Relaxed point defects in Sr3Ca3Sc2Ir2O12 (R32)

Each is one defect in a periodic cell, named by the atoms that it adds and removes. Nearby atoms may have rearranged, and its site needn't be the most stable one. Unless it was free, the lattice is the bulk crystal's, which may come from another functional.

One interstitial Sc atom (Ca9Ir6O36Sc7Sr9, charge +2, atomic moments summing to 0.8 μB), loosely relaxed in r2SCAN:
67
Lattice="4.7363 -8.2036 0 -4.7363 -8.2036 0 0 0 -11.0448" pbc="T T T"
Sr 2.963 -5.158 -11.025
O 0.599 -12.437 -10.66
O -1.613 -10.71 -10.723
O 0.95 -9.666 -10.638
Ir 0.013 -5.43 -10.113
Ca 1.08 -2.456 -9.843
O 3.717 -9.391 -9.638
O -3.235 -8.366 -9.63
O -0.617 -14.954 -9.537
Sc -0.03 -10.953 -9.252
Ca -3.099 -5.819 -9.264
Ca 1.733 -7.96 -9.235
O -0.86 -6.868 -8.885
O 1.533 -5.499 -8.715
O -0.569 -4.004 -8.714
Ir 4.711 -8.234 -8.255
O 0.93 -12.259 -7.845
O -1.664 -11.179 -7.836
O 0.572 -9.474 -7.821
Sr 2.865 -10.62 -7.4
Sr -1.795 -8.577 -7.366
Sc -0.142 -5.713 -7.367
Sc 1.139 -3.488 -7.36
Sr -1.162 -13.767 -7.33
O 3.122 -8.055 -6.887
O -3.759 -6.974 -6.907
O 0.619 -1.557 -6.894
Ir -0.02 -10.974 -6.476
O 1.552 -5.231 -6.013
O -0.792 -4.153 -6.016
O -0.784 -6.909 -5.846
Ca 1.709 -13.413 -5.493
Ca 1.244 -8.326 -5.469
Sc 0 -0.032 -5.478
O 1.564 -10.75 -5.194
O -0.522 -12.414 -5.094
O -0.892 -9.716 -5.1
Ca -2.667 -11.232 -4.88
Ir 0.024 -5.435 -4.617
O 0.625 -14.945 -4.09
O 3.137 -8.436 -4.073
O -3.734 -9.485 -4.006
Sr -1.722 -7.881 -3.672
Sr 3.013 -5.834 -3.664
Sr -1.215 -2.748 -3.704
Sc 0.102 -10.941 -3.648
O 0.723 -6.884 -3.271
O -1.584 -5.367 -3.292
O 0.905 -4.128 -3.242
Ir 0 -16.403 -2.745
O -1.006 -12.136 -2.288
O 1.61 -11.174 -2.223
O -0.549 -9.454 -2.245
Ca 1.31 -13.674 -1.849
Ca -2.983 -10.629 -1.84
Ca 1.707 -8.437 -1.837
Sc -0.001 -5.469 -1.843
O 3.72 -6.928 -1.463
O -3.183 -7.93 -1.439
O -0.536 -1.469 -1.4
Ir -0.001 -10.934 -0.941
O 0.875 -6.789 -0.392
O -1.589 -5.55 -0.416
O 0.706 -4.012 -0.44
Sr 2.916 -11.246 -0.024
Sr -1.233 -8.167 -0.013
Sc 4.678 -8.115 -0.037

One interstitial Ir atom (Ca9Ir7O36Sc6Sr9, charge +3), loosely relaxed in r2SCAN:
67
Lattice="4.7363 -8.2036 0 -4.7363 -8.2036 0 0 0 -11.0448" pbc="T T T"
Sr 2.902 -11.241 -10.885
O 0.623 -12.416 -10.599
O -1.639 -10.758 -10.627
O 0.928 -9.648 -10.592
Ir 0.012 -5.444 -10.172
O -0.682 -14.952 -9.626
O 3.873 -9.446 -9.628
O -3.156 -8.293 -9.618
Ca 1.71 -7.857 -9.256
Sc -0.041 -10.905 -9.208
Ca -3.023 -5.725 -9.195
Ca 1.286 -2.698 -9.207
O 1.559 -5.166 -8.851
O -0.946 -4.209 -8.853
O -0.515 -6.885 -8.817
Ir 0.022 -16.346 -8.339
O 0.962 -12.16 -7.812
O 0.636 -9.411 -7.766
O -1.579 -11.052 -7.702
Sr 2.926 -10.547 -7.65
Sr -1.225 -13.611 -7.416
Sr -1.721 -8.441 -7.4
Sc 0.005 -5.412 -7.407
O 3.126 -7.899 -7.076
O 0.759 -1.409 -7.099
O -3.757 -6.814 -7.045
Ir 0.034 -10.912 -6.456
O 1.549 -5.519 -5.953
O -0.948 -6.633 -5.944
O -0.674 -3.878 -5.777
Sc 0.019 -16.347 -5.699
Ca 1.229 -8.034 -5.672
Ca -2.953 -11.208 -5.587
Ca -2.986 -5.236 -5.496
O -0.558 -12.392 -5.152
O 1.565 -10.898 -5.148
O -0.963 -9.71 -5.137
Ir 3.422 -10.314 -4.939
Ir 0.017 -5.429 -4.584
O 0.571 -1.469 -4.266
O 0.702 -15.086 -4.168
O 3.084 -8.438 -4.198
Sc -0.004 -10.977 -3.655
Sr -1.743 -7.93 -3.706
Sr 3.045 -5.783 -3.723
O 0.687 -7.012 -3.413
O -1.565 -5.455 -3.232
O 1.115 -4.323 -3.201
Ir 4.657 -8.275 -2.82
Sr -0.932 -3.164 -2.634
O -0.933 -12.192 -2.232
O 1.522 -11.204 -2.185
O -0.603 -9.51 -2.227
Ca 1.653 -8.573 -1.856
Ca 1.28 -13.706 -1.824
Ca -2.761 -10.725 -1.754
Sc 0.091 -5.661 -1.826
O -0.729 -15.03 -1.543
O -3.213 -8.242 -1.548
O 3.785 -9.424 -1.344
Ir -0.007 -10.955 -0.879
O 0.558 -3.971 -0.525
O 1.007 -6.819 -0.398
O -1.586 -5.688 -0.445
Sc -0.007 -16.363 -0.034
Sr -1.742 -13.372 -0.027
Sr -1.247 -8.201 0

One interstitial Ir atom (Ca9Ir7O36Sc6Sr9, charge +2, atomic moments summing to 1 μB), loosely relaxed in r2SCAN:
67
Lattice="4.7363 -8.2036 0 -4.7363 -8.2036 0 0 0 -11.0448" pbc="T T T"
Sr -1.241 -8.202 -11.042
Sr 2.904 -11.236 -10.881
O 0.625 -12.417 -10.602
O -1.641 -10.756 -10.632
O 0.931 -9.648 -10.59
Ir 0.011 -5.445 -10.171
O -0.685 -14.942 -9.636
O 3.879 -9.45 -9.624
O -3.147 -8.288 -9.62
Sc -0.041 -10.913 -9.204
Ca 1.718 -7.854 -9.247
Ca -3.031 -5.735 -9.198
Ca 1.289 -2.682 -9.198
O -0.955 -4.212 -8.854
O -0.514 -6.887 -8.815
O 1.553 -5.161 -8.845
Ir 0.019 -16.341 -8.335
O 0.968 -12.17 -7.821
O 0.636 -9.414 -7.774
O -1.585 -11.065 -7.727
Sr 2.928 -10.546 -7.638
Sr -1.227 -13.613 -7.418
Sr -1.727 -8.453 -7.4
Sc -0.002 -5.406 -7.399
O 3.105 -7.891 -7.069
O 0.767 -1.42 -7.089
O -3.755 -6.808 -7.046
Ir 0.031 -10.916 -6.461
O 1.547 -5.526 -5.953
O -0.95 -6.644 -5.945
O -0.68 -3.893 -5.808
Sc 0.01 -16.348 -5.708
Ca 1.229 -8.052 -5.663
Ca -2.966 -11.208 -5.594
Ca -2.984 -5.219 -5.504
O -0.564 -12.397 -5.157
O 1.571 -10.907 -5.133
O -0.962 -9.707 -5.128
Ir 3.435 -10.311 -4.931
Ir 0.015 -5.44 -4.583
O 0.599 -1.464 -4.265
O 0.698 -15.074 -4.175
O 3.072 -8.427 -4.192
Sc 0 -10.973 -3.67
Sr -1.754 -7.932 -3.708
Sr 3.042 -5.787 -3.724
O 0.685 -7.016 -3.39
O -1.569 -5.46 -3.225
O 1.112 -4.323 -3.198
Ir 4.666 -8.266 -2.821
Sr -0.933 -3.162 -2.633
O -0.94 -12.184 -2.237
O 1.523 -11.208 -2.186
O -0.596 -9.508 -2.232
Ca 1.666 -8.572 -1.869
Ca 1.277 -13.706 -1.826
Ca -2.764 -10.715 -1.759
Sc 0.091 -5.662 -1.827
O -0.724 -15.018 -1.535
O -3.199 -8.238 -1.536
O 3.788 -9.427 -1.336
Ir -0.006 -10.953 -0.883
O 0.558 -3.968 -0.523
O 1.011 -6.82 -0.401
O -1.589 -5.689 -0.445
Sc 0.001 -16.357 -0.034
Sr -1.745 -13.371 -0.027

O in place of one Sr atom (Ca9Ir6O37Sc6Sr8, charge -2), loosely relaxed in r2SCAN:
66
Lattice="4.7363 -8.2036 0 -4.7363 -8.2036 0 0 0 -11.0448" pbc="T T T"
O 0.607 -12.441 -10.714
O -1.608 -10.72 -10.744
O 0.953 -9.777 -10.686
Ir -0.115 -5.631 -9.98
O -0.685 -15.021 -9.693
O 3.842 -9.462 -9.706
O -3.147 -8.338 -9.736
O -0.274 -7.534 -9.451
Ca -3.284 -5.85 -9.451
Ca 1.86 -8.057 -9.408
Sc 0.014 -10.947 -9.269
Ca 1.357 -2.529 -9.307
O -0.389 -3.892 -8.985
O 1.552 -5.631 -8.782
Ir -4.709 -8.214 -8.363
O -1.453 -5.881 -8.358
O 0.973 -12.266 -7.89
O -1.592 -11.164 -7.853
O 0.718 -9.516 -7.834
Sr -1.62 -8.319 -7.574
Sr 3.036 -10.66 -7.453
Sr -1.221 -13.731 -7.374
Sc 0.111 -5.334 -7.281
O 0.768 -1.459 -7.062
O 3.187 -8.103 -7
O -3.804 -6.911 -7.004
Ir 0.038 -10.978 -6.535
O -0.788 -6.75 -5.906
O -0.498 -3.909 -5.908
O 1.663 -5.635 -5.832
Ca -2.951 -5.234 -5.659
Ca -2.891 -11.153 -5.614
Sc -4.653 -8.243 -5.608
Ca 1.34 -8.245 -5.503
O -0.589 -12.419 -5.18
O 1.608 -10.785 -5.222
O -0.868 -9.692 -5.227
Ir 0.048 -5.437 -4.566
O 0.731 -14.952 -4.187
O -3.715 -9.561 -4.184
O 3.281 -8.394 -4.237
Sr -1.672 -7.933 -3.769
Sc 0.029 -10.993 -3.722
Sr -1.24 -2.689 -3.675
Sr 2.984 -5.901 -3.649
O 0.628 -6.937 -3.305
O -1.585 -5.315 -3.292
O 0.926 -4.182 -3.171
Ir -4.617 -8.234 -2.856
O -1 -12.253 -2.304
O 1.541 -11.385 -2.3
O -0.784 -9.648 -2.339
Ca 1.301 -13.724 -1.925
Ca -2.933 -10.696 -1.916
Sc -0.017 -5.524 -1.848
O -0.665 -15.054 -1.516
O -3.043 -8.052 -1.538
O -0.36 -1.565 -1.527
Ir -0.012 -11.012 -1.003
O 0.907 -6.659 -0.374
O -1.643 -5.697 -0.366
Ca -1.082 -8.366 -0.288
O 0.608 -4.155 -0.296
Sc -4.68 -8.239 -0.157
Sr 2.99 -11.214 -0.115
Sr 2.96 -5.2 -0.067

O in place of one Sr atom (Ca9Ir6O37Sc6Sr8, charge -4), loosely relaxed in r2SCAN:
66
Lattice="4.7363 -8.2036 0 -4.7363 -8.2036 0 0 0 -11.0448" pbc="T T T"
Sc 0.034 -0.062 -11.02
O 0.687 -12.341 -10.554
O -1.622 -10.997 -10.594
O 0.804 -9.62 -10.626
Ir 0.037 -5.389 -10.075
O -0.362 -14.889 -9.584
O 3.609 -9.333 -9.558
O -3.203 -8.634 -9.564
Ca 1.486 -7.891 -9.289
Ca -2.874 -5.697 -9.264
Sc -0.049 -10.924 -9.228
Ca 1.299 -2.791 -9.231
O 1.631 -5.418 -8.765
O -0.665 -6.799 -8.725
O -0.841 -4.095 -8.74
Ir -4.722 -8.213 -8.269
O 1.006 -12.235 -7.811
O -1.618 -11.167 -7.76
O 0.62 -9.448 -7.76
Sr -1.739 -8.521 -7.453
Sr -1.16 -13.713 -7.371
Sr 2.97 -10.584 -7.355
Sc 0.032 -5.435 -7.313
O 0.623 -1.532 -6.951
O 3.156 -7.963 -6.926
O -3.687 -6.945 -6.947
Ir 0.012 -10.979 -6.472
O -0.907 -6.731 -5.908
O 1.611 -5.601 -5.886
O -0.66 -3.992 -5.87
Sc -4.678 -8.235 -5.537
Ca 1.337 -8.191 -5.485
Ca -2.928 -5.232 -5.473
Ca 1.732 -3.039 -5.47
O -0.52 -12.499 -5.172
O 1.569 -10.722 -5.157
O -0.992 -9.788 -5.169
Ir 0.028 -5.45 -4.568
O 3.233 -8.401 -4.235
O 0.74 -15.007 -4.098
O -3.79 -9.577 -4.135
Sc 0.032 -11.071 -3.687
Sr -1.723 -7.984 -3.711
Sr 3.045 -5.883 -3.61
Sr -1.252 -2.682 -3.631
O 0.866 -7.024 -3.522
O -1.662 -5.111 -3.378
O 1.018 -4.197 -3.229
Ir 0.015 -0.084 -2.777
O -0.894 -9.831 -2.381
O -0.697 -12.43 -2.229
O 1.526 -10.867 -2.224
Ca -3.155 -5.908 -1.753
Ca -3 -10.612 -1.694
O -1.025 -7.147 -1.699
Sc -0.097 -5.508 -1.74
Ca 0.788 -8.379 -1.596
O -0.544 -1.531 -1.458
O -3.245 -8.247 -1.41
O 3.973 -6.967 -1.421
Ir -0.055 -11.012 -0.913
O 1.175 -6.61 -0.263
O 0.667 -3.914 -0.307
O -1.655 -5.22 -0.187
Sr -1.633 -13.429 -0.016
Sr 2.893 -11.072 -0.021

O in place of one Sr atom (Ca9Ir6O37Sc6Sr8, charge -3, atomic moments summing to 0.9 μB), loosely relaxed in r2SCAN:
66
Lattice="4.7363 -8.2036 0 -4.7363 -8.2036 0 0 0 -11.0448" pbc="T T T"
Sc 0.023 -0.05 -11.026
O 0.709 -12.375 -10.576
O -1.608 -10.988 -10.598
O 0.848 -9.641 -10.62
Ir 0.03 -5.398 -10.065
O -0.431 -14.905 -9.575
O 3.633 -9.361 -9.564
O -3.206 -8.58 -9.563
Ca 1.543 -7.926 -9.258
Sc -0.029 -10.937 -9.235
Ca -2.925 -5.767 -9.245
Ca 1.314 -2.749 -9.225
O 1.612 -5.376 -8.78
O -0.824 -4.1 -8.751
O -0.655 -6.805 -8.718
Ir 0 -0.01 -8.264
O 1.007 -12.253 -7.809
O -1.608 -11.156 -7.764
O 0.631 -9.456 -7.759
Sr -1.175 -13.703 -7.37
Sr 2.974 -10.596 -7.354
Sr -1.737 -8.521 -7.448
Sc 0.03 -5.438 -7.311
O 0.627 -1.523 -6.95
O 3.129 -7.972 -6.935
O -3.705 -6.938 -6.949
Ir 0.02 -10.984 -6.473
O -0.898 -6.736 -5.897
O 1.606 -5.593 -5.885
O -0.645 -3.999 -5.869
Ca -2.991 -11.22 -5.485
Sc -4.7 -8.225 -5.54
Ca 1.314 -8.212 -5.494
Ca -2.952 -5.228 -5.486
O -0.534 -12.489 -5.171
O 1.579 -10.746 -5.16
O -0.966 -9.77 -5.171
Ir 0.032 -5.444 -4.576
O 3.202 -8.383 -4.227
O 0.721 -14.99 -4.093
O -3.797 -9.556 -4.138
Sc 0.039 -11.068 -3.687
Sr -1.752 -7.994 -3.715
Sr 3.045 -5.866 -3.625
Sr -1.244 -2.668 -3.636
O 0.806 -6.971 -3.463
O -1.629 -5.121 -3.381
O 1.02 -4.183 -3.235
Ir 0.002 -0.069 -2.777
O -0.861 -9.815 -2.374
O -0.706 -12.422 -2.227
O 1.548 -10.922 -2.222
Ca -3.2 -5.851 -1.785
Sc -0.053 -5.489 -1.774
Ca -2.988 -10.599 -1.691
O -1.016 -7.137 -1.705
Ca 0.851 -8.398 -1.589
O -0.548 -1.524 -1.451
O -3.255 -8.204 -1.42
O 3.927 -6.969 -1.423
Ir -0.032 -11.013 -0.914
O 0.656 -3.933 -0.319
O 1.129 -6.614 -0.234
O -1.609 -5.335 -0.175
Sr -1.643 -13.424 -0.013
Sr 2.917 -11.114 -0.018

O in place of one Ca atom (Ca8Ir6O37Sc6Sr9, charge -2), loosely relaxed in r2SCAN:
66
Lattice="4.7363 -8.2036 0 -4.7363 -8.2036 0 0 0 -11.0448" pbc="T T T"
Sr 2.984 -11.196 -11.04
O 0.701 -12.442 -10.684
O -1.619 -10.825 -10.668
O 0.928 -9.633 -10.641
Ir 0.007 -5.452 -10.096
O -0.552 -14.94 -9.614
O 3.814 -9.455 -9.604
O -3.115 -8.422 -9.621
Sc -0.016 -10.987 -9.261
Ca -2.99 -5.749 -9.223
Ca 1.26 -2.712 -9.207
Ca 1.72 -7.964 -9.119
O -0.592 -6.915 -8.792
O 1.583 -5.319 -8.807
O -0.917 -4.173 -8.76
Ir -4.689 -8.201 -8.288
O 0.659 -9.6 -7.906
O 0.903 -12.325 -7.836
O -1.622 -11.082 -7.833
Sr -1.259 -13.707 -7.354
Sr 2.931 -10.557 -7.275
Sr -1.662 -8.47 -7.341
Sc 0.002 -5.438 -7.294
O 3.186 -7.997 -7.017
O -3.763 -6.925 -6.956
O 0.669 -1.466 -6.953
Ir -0.001 -11.025 -6.521
O -1.117 -6.527 -5.898
O 1.542 -5.408 -5.897
O -0.547 -3.911 -5.886
Ca 1.697 -13.45 -5.536
Sc 4.71 -8.207 -5.531
Ca 1.681 -3.039 -5.538
O -0.926 -9.737 -5.26
O -0.735 -12.359 -5.153
O 1.578 -11.182 -5.188
O 0.2 -8.949 -4.606
Ir -0.023 -5.384 -4.551
O 0.614 -14.91 -4.113
O -3.7 -9.467 -4.128
O 3.197 -8.438 -4.047
Sr 2.923 -5.829 -3.758
Sc 0.072 -10.913 -3.732
Sr -1.689 -7.81 -3.678
Sr -1.229 -2.71 -3.702
O -1.623 -5.243 -3.195
O 0.966 -4.107 -3.226
O 0.621 -6.771 -3.122
Ir -4.681 -8.202 -2.778
O -0.841 -12.262 -2.267
O 1.586 -10.952 -2.239
O -0.793 -9.541 -2.17
Ca 1.672 -8.442 -2.035
Ca -2.968 -10.648 -1.853
Ca 1.245 -13.678 -1.829
Sc -0.017 -5.389 -1.774
O 3.763 -6.991 -1.471
O -3.143 -7.867 -1.424
O -0.465 -1.49 -1.45
Ir -0.003 -10.947 -0.928
O 0.947 -6.749 -0.39
O -1.615 -5.604 -0.362
O 0.661 -3.95 -0.349
Sc -4.706 -8.199 -0.015
Sr -1.194 -8.191 -0.008
Sr 2.978 -5.201 -0.024

O in place of one Ca atom (Ca8Ir6O37Sc6Sr9, charge -4), loosely relaxed in r2SCAN:
66
Lattice="4.7363 -8.2036 0 -4.7363 -8.2036 0 0 0 -11.0448" pbc="T T T"
O 0.693 -12.452 -10.673
O 0.919 -9.652 -10.667
O -1.641 -10.789 -10.644
Ir 0.004 -5.437 -10.12
O -0.524 -14.909 -9.645
O 3.745 -9.402 -9.625
O -3.136 -8.459 -9.648
Sc -0.02 -10.98 -9.272
Ca -2.989 -5.754 -9.245
Ca 1.25 -2.68 -9.223
Ca 1.699 -7.952 -9.149
O -0.631 -6.891 -8.823
O 1.59 -5.374 -8.834
O -0.861 -4.12 -8.784
Ir -4.697 -8.183 -8.321
O 0.981 -12.283 -7.895
O -1.644 -11.113 -7.88
O 0.615 -9.554 -7.919
Sr -1.234 -13.683 -7.388
Sr 2.902 -10.541 -7.303
Sr -1.645 -8.523 -7.335
Sc 0.018 -5.423 -7.325
O 3.198 -7.958 -7.037
O -3.703 -6.903 -7.025
O 0.64 -1.466 -7.001
Ir -0.032 -11.046 -6.542
O -0.999 -6.594 -5.927
O 1.557 -5.343 -5.944
O -0.629 -3.939 -5.938
Sc -4.674 -8.157 -5.565
Ca -2.956 -5.256 -5.527
Ca 1.662 -2.987 -5.528
O -0.618 -12.503 -5.263
O 1.584 -11.215 -5.301
O -1.219 -9.925 -5.304
Ir -0.003 -5.34 -4.582
O 3.333 -8.275 -4.156
O 0.743 -14.898 -4.111
O -3.714 -9.421 -4.138
Sc 0.071 -10.863 -3.758
Sr -1.293 -8.011 -3.821
Sr 2.971 -5.777 -3.809
O 0.912 -9.188 -3.729
Sr -1.413 -2.573 -3.746
O -1.588 -5.26 -3.256
O 0.862 -3.994 -3.282
O 0.721 -6.618 -3.107
Ir -4.637 -8.143 -2.806
O -0.972 -12.275 -2.245
O 1.562 -11.385 -2.157
O -1.049 -9.631 -2.072
Ca 1.801 -8.332 -2.014
Ca 1.279 -13.694 -1.913
Ca -3.067 -10.602 -1.908
Sc -0.045 -5.322 -1.809
O 3.81 -6.912 -1.492
O -0.629 -1.403 -1.498
O -3.162 -7.879 -1.377
Ir -0.055 -10.998 -0.942
O 0.935 -6.736 -0.395
O -1.615 -5.593 -0.377
O 0.644 -3.912 -0.364
Sr 2.973 -5.163 -0.051
Sc 0.009 -16.372 -0.045
Sr 2.937 -11.2 -0.019
Sr -1.206 -8.212 -0.042

O in place of one Ca atom (Ca8Ir6O37Sc6Sr9, charge -3, atomic moments summing to 0.9 μB), loosely relaxed in r2SCAN:
66
Lattice="4.7363 -8.2036 0 -4.7363 -8.2036 0 0 0 -11.0448" pbc="T T T"
O 0.667 -12.44 -10.678
O 0.923 -9.661 -10.681
O -1.628 -10.793 -10.647
Ir 0 -5.434 -10.122
O -0.523 -14.914 -9.647
O 3.76 -9.406 -9.628
O -3.127 -8.457 -9.645
Sc -0.017 -10.969 -9.268
Ca -2.994 -5.747 -9.24
Ca 1.256 -2.694 -9.221
Ca 1.701 -7.945 -9.141
O -0.63 -6.887 -8.822
O 1.583 -5.359 -8.838
O -0.875 -4.124 -8.789
Ir -4.692 -8.182 -8.323
O 0.966 -12.269 -7.886
O -1.625 -11.122 -7.864
O 0.611 -9.55 -7.913
Sr -1.243 -13.694 -7.389
Sr 2.92 -10.527 -7.322
Sr -1.656 -8.508 -7.342
Sc 0.007 -5.418 -7.322
O 3.198 -7.959 -7.045
O -3.708 -6.895 -7.022
O 0.65 -1.465 -7.004
Ir -0.028 -11.041 -6.537
O -1.006 -6.591 -5.921
O 1.549 -5.323 -5.942
O -0.669 -3.939 -5.927
Sc -4.676 -8.155 -5.569
Ca -2.96 -5.243 -5.526
Ca 1.645 -2.979 -5.533
O -0.591 -12.504 -5.254
O 1.555 -11.139 -5.31
O -1.191 -9.932 -5.304
Ir -0.012 -5.331 -4.58
O 3.323 -8.275 -4.156
O 0.753 -14.906 -4.112
O -3.707 -9.425 -4.143
Sc 0.036 -10.907 -3.756
Sr -1.325 -7.984 -3.829
Sr 2.96 -5.785 -3.82
O 0.905 -9.212 -3.703
Sr -1.409 -2.574 -3.734
O -1.597 -5.249 -3.255
O 0.855 -3.987 -3.279
O 0.712 -6.624 -3.112
Ir -4.638 -8.156 -2.813
O -0.995 -12.267 -2.252
O 1.528 -11.39 -2.149
O -0.94 -9.646 -2.098
Ca 1.822 -8.305 -1.986
Ca 1.283 -13.729 -1.912
Ca -3.058 -10.598 -1.909
Sc -0.046 -5.318 -1.809
O 3.839 -6.912 -1.49
O -0.633 -1.407 -1.504
O -3.135 -7.957 -1.405
Ir -0.059 -11.01 -0.944
O 0.936 -6.738 -0.393
O -1.626 -5.596 -0.376
O 0.645 -3.91 -0.366
Sr 2.951 -11.201 -0.015
Sc -4.712 -8.181 -0.042
Sr -1.196 -8.199 -0.025
Sr 2.964 -5.178 -0.049

O in place of one Sc atom (Ca9Ir6O37Sc5Sr9, charge -1, atomic moments summing to 1.9 μB), loosely relaxed in r2SCAN:
66
Lattice="4.7363 -8.2036 0 -4.7363 -8.2036 0 0 0 -11.0448" pbc="T T T"
Sr 2.956 -5.167 -11.027
O 0.623 -12.424 -10.639
O -1.611 -10.758 -10.639
O 0.961 -9.633 -10.627
Ir -0.04 -5.465 -10.105
O -0.691 -14.981 -9.594
O 3.827 -9.481 -9.626
O -3.153 -8.341 -9.647
Sc -0.006 -10.951 -9.204
Ca 1.664 -7.926 -9.184
Ca -3.003 -5.714 -9.21
Ca 1.28 -2.76 -9.246
O -0.603 -6.947 -8.791
O 1.522 -5.212 -8.788
O -1.032 -4.228 -8.799
Ir -0.001 -0.002 -8.322
O 0.881 -12.286 -7.78
O -1.589 -11.116 -7.785
O 0.643 -9.489 -7.826
Sr -1.26 -13.746 -7.33
Sr 3.014 -10.573 -7.343
Sr -1.792 -8.493 -7.319
Sc -0.065 -5.461 -7.345
O 0.695 -1.591 -7.323
O 2.999 -8.014 -7.216
O -3.793 -6.85 -7.233
Ir 0.027 -10.918 -6.474
O -1.156 -6.568 -5.924
O 1.505 -5.727 -5.896
O -0.516 -3.944 -5.913
Ca 1.673 -3.048 -5.793
Ca 1.598 -13.468 -5.522
Ca 1.429 -8.191 -5.541
O -0.702 -12.327 -5.151
O 1.6 -10.854 -5.161
O -0.594 -9.423 -5.208
Ir -0.06 -5.45 -4.566
O -4.017 -9.227 -4.365
O -2.876 -10.093 -3.881
O 0.603 -14.739 -3.827
O 2.964 -8.344 -3.818
Sc -0.035 -10.857 -3.721
Sr -1.797 -7.896 -3.738
Sr 2.918 -5.712 -3.684
Sr -1.203 -2.7 -3.734
O 0.515 -6.937 -3.229
O -1.649 -5.232 -3.249
O 0.893 -4.276 -3.134
Ir 4.669 -8.107 -2.836
O 1.545 -11.085 -2.254
O -0.966 -12.153 -2.234
O -0.558 -9.43 -2.203
Ca 1.243 -13.58 -1.849
Ca 1.645 -8.445 -1.847
Sc -0.074 -5.495 -1.81
Ca -2.978 -10.766 -1.75
O -3.216 -7.978 -1.538
O -0.582 -1.419 -1.54
O 3.769 -6.929 -1.42
Ir 0.002 -10.917 -0.909
O 0.939 -6.753 -0.382
O -1.66 -5.652 -0.374
O 0.595 -3.976 -0.353
Sc 0 -16.39 -0.022
Sr 2.964 -11.22 -0.026
Sr -1.244 -8.196 -0.025

O in place of one Sc atom (Ca9Ir6O37Sc5Sr9, charge -3), loosely relaxed in r2SCAN:
66
Lattice="4.7363 -8.2036 0 -4.7363 -8.2036 0 0 0 -11.0448" pbc="T T T"
Sr -1.246 -8.181 -11.038
Sc 4.71 -8.158 -11.01
Sr 2.974 -5.151 -10.991
O -1.605 -10.749 -10.661
O 0.65 -12.394 -10.648
O 0.941 -9.626 -10.639
Ir -0.02 -5.468 -10.122
O -0.61 -14.888 -9.565
O 3.72 -9.448 -9.608
O -3.168 -8.422 -9.613
Ca 1.265 -2.763 -9.278
Sc -0.001 -10.931 -9.207
Ca 1.703 -7.949 -9.165
Ca -3.009 -5.717 -9.174
O -0.68 -6.918 -8.812
O 1.538 -5.316 -8.781
O -0.967 -4.216 -8.806
Ir 4.724 -8.214 -8.3
O 1.013 -12.154 -7.827
O -1.571 -11.255 -7.82
O 0.521 -9.431 -7.82
Sc -0.045 -5.505 -7.359
O 0.714 -1.744 -7.395
Sr -1.177 -13.813 -7.322
Sr 3.065 -10.563 -7.32
Sr -1.925 -8.52 -7.264
O 2.944 -8.023 -7.195
O -3.678 -6.759 -7.199
Ir 0.007 -10.933 -6.487
O -0.982 -6.726 -5.872
O 1.553 -5.687 -5.907
O -0.628 -4.054 -5.934
Ca 1.754 -3.131 -5.819
Ca 1.66 -13.53 -5.508
Ca 1.427 -8.192 -5.508
O -0.526 -12.424 -5.165
O 1.56 -10.622 -5.167
O -0.987 -9.729 -5.131
O -3.952 -9.537 -5.048
Ir -0.009 -5.457 -4.57
O 0.707 -14.718 -3.802
O 2.94 -8.329 -3.79
Sr -1.145 -2.569 -3.789
Sc 0.005 -10.919 -3.717
Sr -1.84 -7.884 -3.729
Sr 3.032 -5.803 -3.708
O -3.681 -9.512 -3.555
O 0.555 -6.926 -3.214
O -1.579 -5.19 -3.25
O 0.978 -4.177 -3.246
Ir -0.044 -16.302 -2.661
O 1.562 -11.096 -2.264
O -0.968 -12.163 -2.248
O -0.654 -9.479 -2.244
Ca 1.284 -13.623 -1.853
Ca -2.928 -10.759 -1.8
Ca 1.719 -8.443 -1.841
Sc -0.013 -5.446 -1.847
O -3.182 -7.867 -1.385
O 3.695 -6.85 -1.393
O -0.672 -1.398 -1.398
Ir 0 -10.918 -0.93
O 0.929 -6.755 -0.404
O -1.599 -5.605 -0.417
O 0.653 -3.984 -0.39
Sr 2.968 -11.219 -0.009

O in place of one Sc atom (Ca9Ir6O37Sc5Sr9, charge -5), loosely relaxed in r2SCAN:
66
Lattice="4.7363 -8.2036 0 -4.7363 -8.2036 0 0 0 -11.0448" pbc="T T T"
Sr -1.738 -13.317 -11.024
O 0.679 -12.377 -10.653
O -1.597 -10.698 -10.653
O 0.978 -9.62 -10.67
Ir 0.017 -5.462 -10.114
O 3.814 -9.418 -9.669
O -3.062 -8.231 -9.654
O -0.58 -14.808 -9.611
Ca 1.334 -2.827 -9.255
Sc 0.04 -10.932 -9.212
Ca 1.704 -7.907 -9.232
Ca -2.988 -5.706 -9.176
O -0.55 -6.943 -8.812
O 1.57 -5.269 -8.791
O -0.939 -4.248 -8.807
Ir -4.682 -8.133 -8.379
O -1.516 -11.256 -7.928
O 1.042 -12.155 -7.806
O 0.579 -9.469 -7.827
O 0.896 -1.597 -7.525
Sr 3.108 -10.571 -7.413
Sr -1.776 -8.494 -7.356
O 2.976 -7.905 -7.448
Sr -1.201 -13.741 -7.309
Sc 0.043 -5.561 -7.287
O -3.65 -6.733 -7.214
Ir -0.045 -10.967 -6.49
O -0.555 -4.129 -5.966
O -1.085 -6.696 -5.86
O 1.552 -5.966 -5.859
Ca 1.674 -13.501 -5.519
O 3.911 -9.627 -5.52
Ca 2.039 -8.447 -5.527
Ca 1.138 -2.449 -5.515
O -0.532 -12.486 -5.185
O -1.206 -9.833 -5.185
O 1.436 -10.754 -5.077
Ir -0.009 -5.521 -4.553
O 0.718 -14.724 -3.827
Sc -0.107 -10.943 -3.756
Sr -1.831 -7.904 -3.732
Sr 3.002 -5.785 -3.69
O -3.6 -9.575 -3.595
Sr -1.237 -2.596 -3.631
O 2.898 -8.227 -3.514
O -1.584 -5.171 -3.241
O 0.98 -4.236 -3.212
O 0.473 -6.942 -3.117
Ir 0.029 -16.324 -2.663
O -0.615 -9.474 -2.253
O -0.999 -12.148 -2.233
O 1.526 -11.133 -2.233
Ca 1.278 -13.636 -1.868
Ca -2.976 -10.679 -1.806
Ca 1.607 -8.463 -1.791
Sc -0.022 -5.432 -1.832
O -3.066 -7.903 -1.435
O 3.874 -6.764 -1.386
O -0.572 -1.415 -1.375
Ir -0.006 -10.914 -0.929
O 1 -6.73 -0.393
O -1.592 -5.6 -0.392
O 0.648 -3.963 -0.371
Sc 0.054 -16.311 0.001
Sr -1.198 -8.163 -0.018
Sr -1.731 -2.999 -0.002
